Relaxed surfaces of V2GeC (P63/mmc)

Miller indices refer to the conventional cell with roughly a = 3.0 Å, c = 12.0 Å. A slab's termination, or an adsorbate's site, needn't be the most stable one. Unless it was free, the lattice is the bulk crystal's, which may come from another functional.

A (10-10) slab (6 C, 6 Ge and 12 V atoms), relaxed in RPBE:
24
Lattice="3.0235 0 0 0 12.2965 0 0 0 23.2881" pbc="T T F"
Ge 1.512 3.074 7.347
V 0 1.156 8.365
V 0 4.992 8.365
C 1.512 6.161 8.966
C 1.512 12.284 8.966
V 0 7.136 9.924
V 0 11.309 9.924
Ge 0 3.074 9.985
Ge 1.512 9.222 10.525
V 1.512 1.122 10.805
V 1.512 5.027 10.805
C 0 0 11.644
C 0 6.148 11.644
V 1.512 7.27 12.483
V 1.512 11.175 12.483
Ge 1.512 3.074 12.764
Ge 0 9.222 13.303
V 0 0.987 13.364
V 0 5.161 13.364
C 1.512 0.013 14.322
C 1.512 6.135 14.322
V 0 7.304 14.923
V 0 11.14 14.923
Ge 1.512 9.222 15.941

A (10-10) slab with CO added as an adsorbate (13 C, 12 Ge, 1 O and 24 V atoms), relaxed in RPBE with the first 32 atoms held:
50
Lattice="6.047 0 0 0 12.2965 0 0 0 23.2881" pbc="T T F"
Ge 1.512 3.074 6.097
Ge 4.535 3.074 6.097
V 0 1.156 7.115
V 3.023 1.156 7.115
V 0 4.992 7.115
V 3.023 4.992 7.115
C 1.512 6.161 7.716
C 4.535 6.161 7.716
C 1.512 12.284 7.716
C 4.535 12.284 7.716
Ge 0 3.074 8.735
Ge 3.023 3.074 8.735
V 0 7.136 8.674
V 3.023 7.136 8.674
V 0 11.309 8.674
V 3.023 11.309 8.674
Ge 1.512 9.222 9.275
Ge 4.535 9.222 9.275
V 1.512 1.122 9.555
V 4.535 1.122 9.555
V 1.512 5.027 9.555
V 4.535 5.027 9.555
C 0 0 10.394
C 3.023 0 10.394
C 0 6.148 10.394
C 3.023 6.148 10.394
V 1.512 7.27 11.233
V 4.535 7.27 11.233
V 1.512 11.175 11.233
V 4.535 11.175 11.233
Ge 1.512 3.074 11.514
Ge 4.535 3.074 11.514
V 0 0.99 12.109
V 3.023 0.994 12.108
V 0 5.153 12.112
V 3.023 5.152 12.104
Ge 0 9.204 12.073
Ge 3.024 9.222 12.052
C 1.512 0.023 13.068
C 4.534 0.023 13.068
C 1.518 6.116 13.054
C 4.528 6.117 13.053
V 3.022 7.29 13.651
V 6.046 11.148 13.664
V 3.023 11.159 13.67
V 6.046 7.253 13.775
Ge 1.533 9.23 14.652
Ge 4.51 9.229 14.652
C 0.003 6.372 15.575
O 0.005 5.834 16.602
